Relaxed point defects in SeMg5S4 (R-3m)

Each is one defect in a periodic cell, named by the atoms that it adds and removes. Nearby atoms may have rearranged, and its site needn't be the most stable one. Unless it was free, the lattice is the bulk crystal's, which may come from another functional.

Mg in place of one S atom (Mg36S27Se7, charge +3, atomic moments summing to 0.3 μB), loosely relaxed in r2SCAN+rVV10:
70
Lattice="-7.3547 -6.3694 0 1.8387 -9.5541 0 0 -2.1231 15.45" pbc="T T T"
Se -1.861 -3.17 0.002
Se -1.916 -9.599 0.09
Se -5.526 -9.497 0.063
Se -3.586 -6.408 0.067
Mg -5.511 -13.799 1.616
Mg -0.01 -10.635 1.634
Mg -3.716 -10.629 1.702
Mg -5.485 -7.416 1.655
Mg -1.808 -7.439 1.696
Mg -3.661 -4.242 1.658
Mg -0.023 -4.241 1.652
S -5.527 -11.674 3.142
S -1.838 -11.701 3.15
S 0.028 -8.508 3.091
S -5.522 -5.32 3.09
S 0 -2.102 3.102
S -3.678 -8.5 3.18
S -1.825 -5.306 3.157
Mg -5.508 -13.803 4.639
Mg -3.672 -10.622 4.674
Mg -0.004 -10.623 4.654
Mg -5.517 -7.431 4.665
Mg -1.844 -7.437 4.679
Mg -3.678 -4.249 4.666
Mg 0 -4.247 4.671
S -5.522 -15.932 6.214
S -3.688 -12.753 6.175
S -5.544 -9.544 6.229
S -1.828 -9.549 6.185
S -3.682 -6.36 6.195
S 0.003 -6.396 6.187
S -1.818 -3.174 6.229
Mg -3.684 -10.626 7.642
Mg -5.509 -13.804 7.656
Mg -0.001 -10.597 7.662
Mg -5.514 -7.417 7.665
Mg -1.818 -7.422 7.678
Mg -3.683 -4.268 7.665
Mg -0.023 -4.291 7.67
S -1.915 -11.715 9.187
S -5.53 -11.648 9.207
S -3.599 -8.528 9.198
S -3.683 -14.867 9.274
S 0.029 -8.491 9.292
S -1.848 -5.307 9.257
S 0.004 -2.029 9.559
Mg -0.366 -10.574 10.611
Mg -5.149 -7.38 10.616
Mg -1.871 -13.787 10.724
Mg -5.496 -13.675 10.673
Mg -3.712 -10.652 10.714
Mg -1.794 -7.417 10.744
Mg -0.011 -4.382 10.701
S -3.725 -12.778 12.315
S -0.067 -12.73 12.304
S -5.464 -9.562 12.3
S -1.876 -9.559 12.322
S 0.041 -6.417 12.313
S -3.648 -6.323 12.322
Mg 0 -1.76 12.27
Mg -1.872 -13.78 13.899
Mg -3.705 -10.643 13.902
Mg -1.802 -7.412 13.877
Mg -0.01 -4.384 13.926
Mg -5.495 -13.651 13.964
Mg -0.345 -10.572 14.044
Mg -5.176 -7.379 14.04
Se -5.515 -17.96 15.13
Se -3.698 -14.848 15.445
Se 0.035 -8.473 15.422

Mg in place of one S atom (Mg36S27Se7, charge +1, atomic moments summing to 0.3 μB), loosely relaxed in r2SCAN+rVV10:
70
Lattice="-7.3547 -6.3694 0 1.8387 -9.5541 0 0 -2.1231 15.45" pbc="T T T"
Se -3.659 -12.722 0.016
Se -5.535 -9.575 0.025
Se -1.889 -9.573 0.036
Se -3.632 -6.389 0.032
Se -0.002 -6.352 0.024
Se -1.838 -3.179 0.015
Mg -5.504 -13.822 1.591
Mg 0.021 -10.604 1.591
Mg -5.53 -7.425 1.587
Mg -3.665 -4.248 1.64
Mg -0.012 -4.24 1.648
Mg -3.701 -10.622 1.657
Mg -1.827 -7.441 1.66
S -5.516 -11.685 3.144
S -1.835 -11.683 3.148
S 0.016 -8.505 3.118
S -5.527 -5.318 3.114
S 0.004 -2.108 3.123
S -3.675 -8.504 3.152
S -1.832 -5.312 3.16
Mg -5.518 -13.799 4.654
Mg -3.672 -10.618 4.673
Mg -0.008 -10.62 4.661
Mg -5.508 -7.431 4.659
Mg -1.845 -7.442 4.679
Mg 0.006 -4.254 4.682
Mg -3.679 -4.248 4.663
S -5.515 -15.931 6.199
S -3.678 -12.746 6.182
S -1.835 -9.562 6.192
S -5.533 -9.547 6.214
S -3.684 -6.367 6.196
S -0.006 -6.376 6.191
S -1.83 -3.181 6.214
Mg -5.516 -13.801 7.687
Mg -3.696 -10.625 7.69
Mg 0.028 -10.628 7.718
Mg -5.539 -7.442 7.726
Mg -1.836 -7.427 7.696
Mg -3.674 -4.263 7.693
Mg -0.002 -4.235 7.727
S -3.654 -14.859 9.246
S -5.529 -11.714 9.231
S -1.896 -11.697 9.226
S -3.636 -8.509 9.23
S -0.006 -8.493 9.249
S -1.829 -5.31 9.241
S 0 -2.074 9.393
Mg -0.367 -10.503 10.723
Mg -5.162 -7.319 10.729
Mg 0.003 -4.333 10.748
Mg -5.499 -13.892 10.769
Mg -1.82 -13.779 10.753
Mg -3.779 -10.674 10.757
Mg -1.776 -7.414 10.765
Mg -5.523 -17.294 12.269
S -3.695 -12.818 12.313
S 0.011 -12.756 12.298
S -5.557 -9.635 12.304
S -2.037 -9.548 12.319
S 0.063 -6.448 12.314
S -3.497 -6.312 12.318
Mg -5.501 -13.869 13.861
Mg -1.821 -13.775 13.867
Mg -3.77 -10.664 13.869
Mg -0.32 -10.5 13.915
Mg -1.784 -7.413 13.862
Mg -5.204 -7.321 13.906
Mg 0.002 -4.33 13.876
Se -5.512 -17.99 15.276

Mg in place of one S atom (Mg36S27Se7, charge -1, atomic moments summing to 0.9 μB), relaxed in r2SCAN+rVV10:
70
Lattice="-7.3547 -6.3694 0 1.8387 -9.5541 0 0 -2.1231 15.45" pbc="T T T"
Se -3.654 -12.735 0.039
Se -1.853 -9.574 0.026
Se -5.522 -9.531 0.028
Se -3.656 -6.376 0.024
Se -0.017 -6.354 0.043
Se -1.836 -3.186 0.007
Se -0.002 -0.027 0.042
Mg -5.513 -13.803 1.574
Mg -3.68 -10.637 1.614
Mg 0.02 -10.632 1.613
Mg -5.522 -7.422 1.619
Mg -1.821 -7.431 1.616
Mg -0.017 -4.258 1.614
Mg -3.673 -4.23 1.611
S -5.511 -11.681 3.136
S -3.672 -8.5 3.141
S 0.001 -8.497 3.141
S -5.511 -5.313 3.144
S -1.827 -11.676 3.154
S -1.848 -5.31 3.16
S 0.007 -2.14 3.166
Mg -5.516 -13.799 4.653
Mg -3.674 -10.614 4.665
Mg -0.001 -10.624 4.67
Mg -5.506 -7.438 4.67
Mg -1.842 -7.437 4.667
Mg -0.002 -4.251 4.667
Mg -3.675 -4.245 4.668
S -5.516 -15.925 6.18
S -3.683 -12.737 6.176
S -5.511 -9.556 6.18
S -1.838 -9.558 6.182
S -3.674 -6.375 6.182
S 0.001 -6.363 6.174
S -1.844 -3.187 6.191
Mg -5.515 -13.813 7.719
Mg -3.676 -10.616 7.714
Mg 0.01 -10.61 7.726
Mg -5.527 -7.43 7.723
Mg -1.832 -7.427 7.715
Mg -3.676 -4.255 7.716
Mg -0.007 -4.244 7.717
S -3.639 -14.847 9.187
S -5.511 -11.668 9.226
S -1.85 -11.68 9.235
S -3.672 -8.502 9.233
S -0.035 -8.467 9.186
S -1.837 -5.31 9.232
S -0.004 -2.165 9.191
Mg -1.857 -13.844 10.779
Mg -5.511 -13.679 10.765
Mg -0.116 -10.658 10.769
Mg -3.685 -10.615 10.79
Mg -5.42 -7.494 10.768
Mg -1.791 -7.42 10.779
Mg -0.038 -4.206 10.781
Mg -5.523 -15.918 12.344
S -0.066 -12.786 12.305
S -3.626 -12.689 12.307
S -5.516 -9.632 12.309
S -1.92 -9.526 12.307
S -3.599 -6.387 12.305
S -0.014 -6.281 12.301
Mg -1.857 -13.841 13.827
Mg -3.684 -10.616 13.83
Mg -1.793 -7.424 13.827
Mg -0.034 -4.21 13.826
Mg -5.51 -13.661 13.87
Mg -0.128 -10.671 13.87
Mg -5.405 -7.501 13.869

Mg in place of one S atom (Mg36S27Se7, charge -3, atomic moments summing to 0.3 μB), loosely relaxed in r2SCAN+rVV10:
70
Lattice="-7.3547 -6.3694 0 1.8387 -9.5541 0 0 -2.1231 15.45" pbc="T T T"
Se -5.522 -9.576 0.006
Se -1.816 -9.548 0.005
Se -3.685 -6.382 0.005
Se -1.83 -3.187 0.02
Se -3.631 -12.723 0.086
Se -0.002 -0.069 0.128
Se -0.076 -6.321 0.166
Mg -5.509 -13.8 1.547
Mg -3.664 -10.637 1.585
Mg 0.006 -10.636 1.618
Mg -5.524 -7.45 1.606
Mg -1.858 -7.429 1.621
Mg -3.678 -4.237 1.599
Mg -0.02 -4.232 1.639
S -5.511 -11.682 3.148
S -3.682 -8.502 3.131
S -1.821 -11.666 3.166
S -0.012 -8.497 3.164
S -5.525 -5.317 3.159
S -1.888 -5.298 3.196
S -0.001 -2.162 3.203
Mg -5.527 -13.8 4.649
Mg -3.686 -10.62 4.659
Mg -0.011 -10.621 4.677
Mg -5.515 -7.444 4.677
Mg -1.845 -7.438 4.668
Mg -0.008 -4.264 4.678
Mg -3.694 -4.243 4.67
S -5.519 -15.931 6.169
S -3.689 -12.729 6.16
S -5.505 -9.56 6.174
S -1.865 -9.571 6.165
S -3.682 -6.392 6.17
S -0.005 -6.358 6.156
S -1.861 -3.189 6.182
Mg -5.508 -13.815 7.735
Mg -1.831 -13.787 7.722
Mg -3.685 -10.618 7.74
Mg 0.002 -10.614 7.732
Mg -1.886 -7.42 7.708
Mg -0.002 -4.267 7.721
Mg -5.53 -7.427 7.762
S -3.608 -14.821 9.124
S -0.096 -8.432 9.086
S -0.006 -2.196 9.115
S -5.512 -11.705 9.225
S -1.825 -11.657 9.24
S -3.693 -8.504 9.246
S -1.839 -5.304 9.207
Mg -5.565 -13.789 10.81
Mg -1.836 -13.836 10.793
Mg -3.664 -10.658 10.808
Mg -0.024 -10.523 10.782
Mg -5.449 -7.49 10.848
Mg -1.773 -7.404 10.788
Mg -0.042 -4.171 10.79
Mg -5.456 -15.932 12.334
S -3.588 -12.716 12.3
S -0.044 -12.72 12.301
S -5.47 -9.735 12.293
S -1.921 -9.509 12.304
S -3.513 -6.361 12.299
S -0.032 -6.229 12.285
Mg -5.581 -13.79 13.84
Mg -1.843 -13.84 13.806
Mg -3.67 -10.655 13.804
Mg -5.458 -7.502 13.806
Mg -1.764 -7.42 13.806
Mg -0.033 -4.173 13.798
Mg -0.01 -10.535 13.874

Mg in place of one Se atom (Mg36S28Se6, charge +2), loosely relaxed in r2SCAN+rVV10:
70
Lattice="-7.3547 -6.3694 0 1.8387 -9.5541 0 0 -2.1231 15.45" pbc="T T T"
Se -3.713 -12.73 0.018
Se -1.822 -9.546 0.013
Se -5.589 -9.382 -0.001
Se -3.707 -6.283 0.013
Mg 0.012 -0.621 0.138
Mg -3.724 -10.613 1.644
Mg -1.788 -7.394 1.624
Mg -3.684 -4.211 1.647
Mg -0.004 -4.228 1.627
Mg -5.517 -13.732 1.665
Mg -0.317 -10.639 1.851
Mg -5.184 -7.445 1.856
S -5.533 -11.647 3.144
S 0.021 -8.49 3.123
S -5.519 -5.312 3.143
S -1.832 -5.283 3.116
S 0.003 -2.037 3.051
S -1.917 -11.73 3.219
S -3.577 -8.538 3.208
Mg -5.506 -13.799 4.711
Mg -3.7 -10.639 4.739
Mg -1.809 -7.414 4.706
Mg -3.675 -4.283 4.715
Mg -0.011 -4.241 4.676
Mg 0.018 -10.601 4.758
Mg -5.537 -7.418 4.753
S -5.516 -15.92 6.21
S -3.683 -12.752 6.217
S -1.837 -9.559 6.213
S -5.529 -9.55 6.183
S -3.675 -6.375 6.199
S 0.002 -6.376 6.184
S -1.835 -3.183 6.18
Mg -5.519 -13.805 7.732
Mg -3.673 -10.628 7.742
Mg -0.013 -10.62 7.741
Mg -5.509 -7.439 7.739
Mg -1.833 -7.447 7.721
Mg -3.675 -4.255 7.736
Mg -0.004 -4.257 7.686
S -5.516 -11.687 9.249
S 0.001 -8.512 9.244
S -1.839 -5.323 9.238
S 0.003 -2.131 9.234
S -3.67 -14.879 9.264
S -1.838 -11.695 9.268
S -3.686 -8.514 9.26
Mg -5.483 -13.836 10.738
Mg 0.007 -10.625 10.741
Mg -1.868 -7.468 10.728
Mg -5.523 -7.447 10.749
Mg -0.008 -4.238 10.65
Mg -1.835 -13.808 10.761
Mg -3.688 -10.641 10.764
S -0.002 -6.492 12.215
S -5.511 -15.949 12.323
S -3.692 -12.736 12.331
S 0.021 -12.733 12.318
S -5.552 -9.553 12.336
S -1.867 -9.565 12.303
S -3.653 -6.353 12.315
Mg -0.006 -4.523 13.498
Mg -5.499 -13.812 13.803
Mg -1.851 -13.781 13.815
Mg -3.675 -10.588 13.815
Mg -0.051 -10.554 13.758
Mg -1.834 -7.449 13.802
Mg -5.474 -7.35 13.759
Se 0.03 -8.483 15.427
Se -1.747 -5.137 15.436

Mg in place of one Se atom (Mg36S28Se6, charge +4), relaxed in r2SCAN+rVV10:
70
Lattice="-7.3547 -6.3694 0 1.8387 -9.5541 0 0 -2.1231 15.45" pbc="T T T"
Se -1.83 -9.603 0.015
Mg -6.008 -5.601 0.661
Mg -0.094 -4.217 1.629
Mg -3.652 -10.664 1.688
Mg -1.87 -7.491 1.672
Mg -3.562 -4.223 1.663
Mg -0.198 -10.726 1.759
Mg -5.901 -13.38 1.889
Mg -5.352 -7.956 1.937
S -5.653 -5.423 2.968
S -0.004 -8.543 3.106
S -1.856 -5.349 3.113
S -0.07 -2.124 3.115
S -1.903 -11.765 3.179
S -5.539 -11.527 3.225
S -3.556 -8.584 3.258
Mg -1.813 -7.425 4.749
Mg -0.044 -4.242 4.738
Mg -5.543 -13.825 4.787
Mg -3.661 -10.648 4.796
Mg -0.013 -10.622 4.771
Mg -5.55 -7.466 4.799
Mg -3.611 -4.252 4.754
S -5.524 -15.929 6.188
S -3.686 -12.784 6.173
S -5.53 -9.562 6.208
S -1.834 -9.562 6.215
S -3.698 -6.367 6.157
S -0.007 -6.377 6.19
S -1.839 -3.186 6.196
Mg -5.52 -13.806 7.747
Mg -3.69 -10.623 7.747
Mg -0.017 -10.614 7.734
Mg -5.519 -7.44 7.71
Mg -1.839 -7.433 7.722
Mg -3.683 -4.257 7.727
Mg -0.002 -4.256 7.721
S -3.684 -14.868 9.24
S -3.686 -8.499 9.231
S 0.005 -8.504 9.247
S -1.839 -5.301 9.224
S -0.022 -2.13 9.22
S -5.518 -11.679 9.252
S -1.847 -11.68 9.251
Mg -5.556 -7.455 10.599
Mg -5.502 -13.808 10.718
Mg -1.847 -13.76 10.699
Mg -3.698 -10.631 10.726
Mg -0.004 -10.618 10.699
Mg -1.828 -7.44 10.675
Mg -0.016 -4.233 10.682
S -0.004 -6.411 12.248
S -3.583 -6.283 12.201
S -5.546 -15.964 12.336
S -3.701 -12.762 12.324
S 0.031 -12.698 12.348
S -5.574 -9.534 12.335
S -1.927 -9.527 12.276
Mg -5.321 -7.294 13.399
Mg -0.025 -4.411 13.645
Mg -5.583 -13.817 13.735
Mg -1.816 -13.757 13.734
Mg -0.201 -10.559 13.655
Mg -1.842 -7.39 13.717
Mg -3.717 -10.669 13.75
Se -3.833 -14.947 15.437
Se -5.585 -11.651 15.43
Se -0.085 -8.579 15.405
Se -3.803 -8.527 15.406
Se -1.839 -5.251 15.412

Mg in place of one Se atom (Mg36S28Se6, charge -2), relaxed in r2SCAN+rVV10:
70
Lattice="-7.3547 -6.3694 0 1.8387 -9.5541 0 0 -2.1231 15.45" pbc="T T T"
Se -3.717 -12.944 0.005
Se -1.995 -9.604 0.025
Se 0.019 -6.314 0.046
Se -1.727 -2.91 0.009
Mg -0.083 -0.273 0.037
Mg -3.786 -10.716 1.536
Mg -1.82 -7.437 1.582
Mg -5.447 -7.331 1.627
Mg -3.635 -4.206 1.591
Mg -0.009 -4.159 1.588
Mg -5.596 -14.046 1.659
Mg -0.117 -10.404 1.778
S -5.529 -11.7 3.149
S -3.707 -8.485 3.144
S -1.848 -5.282 3.145
S -1.855 -11.666 3.164
S -0.108 -8.426 3.35
S -5.47 -5.267 3.292
S -0.028 -2.167 3.288
Mg -3.704 -10.613 4.64
Mg -5.503 -13.78 4.698
Mg 0.001 -10.626 4.731
Mg -5.551 -7.426 4.666
Mg -1.921 -7.396 4.691
Mg -0.007 -4.255 4.66
Mg -3.675 -4.225 4.681
S -5.525 -15.913 6.249
S -3.686 -12.72 6.231
S -5.507 -9.555 6.215
S -1.862 -9.567 6.225
S -3.685 -6.372 6.221
S -0.008 -6.349 6.22
S -1.868 -3.193 6.235
Mg -5.527 -13.797 7.737
Mg -3.676 -10.614 7.72
Mg -5.504 -7.445 7.721
Mg -1.836 -7.446 7.733
Mg -3.678 -4.251 7.735
Mg 0.008 -4.257 7.7
Mg -0.012 -10.613 7.75
S -3.653 -14.87 9.232
S -5.503 -11.71 9.224
S -1.839 -11.682 9.238
S -3.651 -8.493 9.233
S -0.007 -8.505 9.241
S -1.83 -5.345 9.223
S 0.013 -2.132 9.212
Mg -0.01 -4.262 10.693
Mg -1.833 -13.85 10.787
Mg -5.494 -13.806 10.784
Mg -3.591 -10.655 10.77
Mg 0.022 -10.632 10.807
Mg -1.844 -7.458 10.815
Mg -5.495 -7.429 10.768
S -5.408 -9.617 12.103
S -5.49 -15.893 12.195
S -0.035 -12.792 12.158
S -3.661 -12.767 12.3
S -1.795 -9.578 12.323
S -3.676 -6.397 12.324
S 0.01 -6.376 12.267
Mg 0.117 -4.199 13.602
Mg -5.621 -7.668 13.815
Mg -5.466 -13.873 13.874
Mg -1.854 -13.828 13.866
Mg 0.047 -10.666 13.889
Mg -3.687 -10.584 13.862
Mg -1.746 -7.342 13.901
Se -5.523 -11.712 15.386
Se -3.531 -8.411 15.423

Mg in place of one Se atom (Mg36S28Se6, charge +3, atomic moments summing to 0.3 μB), loosely relaxed in r2SCAN+rVV10:
70
Lattice="-7.3547 -6.3694 0 1.8387 -9.5541 0 0 -2.1231 15.45" pbc="T T T"
Se -3.721 -12.742 0.019
Se -5.561 -9.362 0
Mg 0.01 -1.204 0.54
Mg -1.757 -7.374 1.623
Mg -0.008 -4.278 1.634
Mg -5.506 -13.685 1.701
Mg -3.749 -10.621 1.661
Mg -3.685 -4.189 1.661
Mg -0.5 -10.547 1.884
Mg -4.991 -7.352 1.869
S 0.007 -1.969 2.933
S 0.034 -8.473 3.111
S -5.516 -5.3 3.128
S -1.834 -5.275 3.11
S -1.957 -11.735 3.245
S -5.546 -11.628 3.154
S -3.538 -8.548 3.224
Mg -5.5 -13.793 4.738
Mg -1.807 -7.409 4.726
Mg -3.674 -4.281 4.736
Mg -0.021 -4.286 4.704
Mg -3.709 -10.635 4.768
Mg 0.012 -10.594 4.771
Mg -5.532 -7.41 4.76
S -5.518 -15.918 6.191
S -3.687 -12.75 6.219
S -1.831 -9.558 6.211
S -5.543 -9.544 6.159
S -3.676 -6.368 6.195
S 0 -6.377 6.185
S -1.825 -3.182 6.159
Mg -5.517 -13.806 7.737
Mg -3.671 -10.625 7.744
Mg -0.013 -10.619 7.74
Mg -1.834 -7.451 7.725
Mg -5.515 -7.437 7.735
Mg -3.68 -4.249 7.736
Mg -0.002 -4.245 7.687
S -5.513 -11.68 9.24
S -3.691 -8.509 9.249
S 0.01 -8.511 9.246
S -1.843 -5.312 9.226
S -0.001 -2.122 9.229
S -3.676 -14.878 9.263
S -1.836 -11.697 9.256
Mg -0.007 -4.231 10.619
Mg -5.486 -13.829 10.728
Mg -1.841 -13.803 10.744
Mg -3.687 -10.641 10.74
Mg 0.002 -10.622 10.723
Mg -1.864 -7.456 10.705
Mg -5.522 -7.439 10.733
S 0.004 -6.479 12.223
S -3.7 -12.732 12.33
S 0.017 -12.719 12.318
S -1.877 -9.552 12.282
S -5.549 -9.531 12.334
S -3.639 -6.341 12.302
S -5.515 -15.977 12.353
Mg -0.009 -4.468 13.447
Mg -0.095 -10.563 13.72
Mg -5.435 -7.345 13.727
Mg -5.499 -13.83 13.772
Mg -1.868 -13.774 13.785
Mg -3.677 -10.565 13.773
Mg -1.813 -7.452 13.756
Se -1.842 -11.645 15.444
Se 0.047 -8.515 15.42
Se -3.68 -8.374 15.436
Se -1.766 -5.123 15.439

Mg in place of one Se atom (Mg36S28Se6, charge +1, atomic moments summing to 0.3 μB), relaxed in r2SCAN+rVV10:
70
Lattice="-7.3547 -6.3694 0 1.8387 -9.5541 0 0 -2.1231 15.45" pbc="T T T"
Se -3.729 -12.756 0.011
Se -1.784 -9.56 0.01
Se -5.591 -9.386 0.004
Se -3.736 -6.295 0.013
Mg 0.002 -0.443 0.027
Mg -3.71 -10.61 1.614
Mg -1.822 -7.413 1.619
Mg -3.673 -4.204 1.631
Mg 0.007 -4.235 1.632
Mg -5.519 -13.835 1.687
Mg -0.159 -10.621 1.866
Mg -5.349 -7.427 1.868
S -5.516 -11.678 3.134
S -1.837 -5.298 3.116
S -1.88 -11.711 3.191
S -3.625 -8.521 3.181
S -0.008 -8.484 3.2
S -5.5 -5.301 3.209
S 0.004 -2.129 3.219
Mg -5.508 -13.801 4.719
Mg -3.694 -10.636 4.708
Mg -1.826 -7.421 4.697
Mg -3.67 -4.271 4.707
Mg -0.001 -4.253 4.678
Mg 0.016 -10.615 4.773
Mg -5.537 -7.431 4.77
S -5.518 -15.923 6.243
S -3.682 -12.744 6.217
S -5.513 -9.562 6.21
S -1.842 -9.559 6.213
S -3.665 -6.381 6.206
S -0.003 -6.37 6.195
S -1.847 -3.198 6.207
Mg -5.519 -13.801 7.733
Mg -3.671 -10.625 7.731
Mg -0.022 -10.621 7.741
Mg -5.5 -7.441 7.739
Mg -1.834 -7.447 7.728
Mg -3.678 -4.255 7.732
Mg -0.003 -4.263 7.691
S -5.51 -11.696 9.241
S -0.001 -8.508 9.241
S -1.842 -5.327 9.235
S 0.001 -2.128 9.213
S -3.667 -14.871 9.256
S -1.851 -11.69 9.258
S -3.673 -8.505 9.25
Mg -0.005 -4.239 10.646
Mg -5.493 -13.817 10.749
Mg 0.001 -10.625 10.73
Mg -5.516 -7.447 10.732
Mg -1.844 -13.812 10.764
Mg -3.676 -10.637 10.765
Mg -1.86 -7.458 10.751
S -0.016 -12.751 12.233
S -5.501 -9.568 12.235
S -0.003 -6.446 12.245
S -5.514 -15.917 12.259
S -3.691 -12.738 12.339
S -1.853 -9.559 12.314
S -3.665 -6.362 12.318
Mg 0.004 -4.405 13.502
Mg 0 -10.588 13.719
Mg -5.526 -7.398 13.718
Mg -5.515 -13.792 13.824
Mg -1.847 -13.797 13.828
Mg -3.666 -10.592 13.831
Mg -1.834 -7.434 13.838
Se 0.029 -8.51 15.437
Se -1.737 -5.141 15.445

Mg in place of one Se atom (Mg36S28Se6, charge -1, atomic moments summing to 0.3 μB), loosely relaxed in r2SCAN+rVV10:
70
Lattice="-7.3547 -6.3694 0 1.8387 -9.5541 0 0 -2.1231 15.45" pbc="T T T"
Se -1.885 -9.59 0.007
Se 0.013 -6.364 0.016
Se -3.626 -6.309 0.005
Se -1.721 -2.973 0.011
Mg -0.089 -0.236 0.018
Mg -3.732 -10.669 1.553
Mg -1.837 -7.44 1.598
Mg -3.653 -4.202 1.596
Mg 0.011 -4.212 1.603
Mg -5.575 -13.974 1.707
Mg -5.494 -7.373 1.73
Mg -0.064 -10.492 1.841
S -5.518 -11.703 3.139
S -3.694 -8.501 3.146
S -1.845 -5.29 3.129
S -1.853 -11.681 3.166
S -0.085 -8.447 3.33
S -5.476 -5.287 3.272
S -0.012 -2.169 3.287
Mg -5.509 -13.79 4.714
Mg -3.697 -10.622 4.654
Mg -5.538 -7.435 4.71
Mg -1.894 -7.408 4.693
Mg 0 -4.268 4.668
Mg -3.672 -4.24 4.687
Mg 0 -10.622 4.758
S -5.52 -15.919 6.247
S -3.686 -12.727 6.221
S -5.503 -9.564 6.215
S -1.862 -9.566 6.224
S -3.676 -6.378 6.218
S -0.007 -6.352 6.216
S -1.86 -3.198 6.226
Mg -5.523 -13.801 7.736
Mg -3.676 -10.619 7.722
Mg -0.014 -10.612 7.744
Mg -5.504 -7.446 7.728
Mg -1.832 -7.446 7.733
Mg -3.68 -4.251 7.731
Mg 0.005 -4.259 7.701
S -3.656 -14.867 9.24
S -5.507 -11.71 9.229
S -1.841 -11.683 9.241
S -3.652 -8.491 9.235
S -0.007 -8.501 9.242
S -1.837 -5.338 9.229
S 0.006 -2.133 9.212
Mg -5.497 -7.435 10.745
Mg -0.007 -4.256 10.683
Mg -5.501 -13.799 10.776
Mg -1.842 -13.836 10.781
Mg -3.618 -10.651 10.762
Mg 0.013 -10.628 10.759
Mg -1.844 -7.447 10.8
S -5.426 -9.606 12.121
S -5.503 -15.892 12.194
S -0.033 -12.778 12.169
S -3.672 -12.757 12.321
S -1.814 -9.561 12.314
S -3.677 -6.388 12.323
S 0.004 -6.377 12.28
Mg 0.097 -4.225 13.583
Mg -5.613 -7.587 13.746
Mg 0.051 -10.633 13.758
Mg -5.498 -13.823 13.86
Mg -1.845 -13.829 13.858
Mg -3.662 -10.592 13.855
Mg -1.796 -7.381 13.892
Se -3.735 -15 15.446
Se -5.519 -11.652 15.426
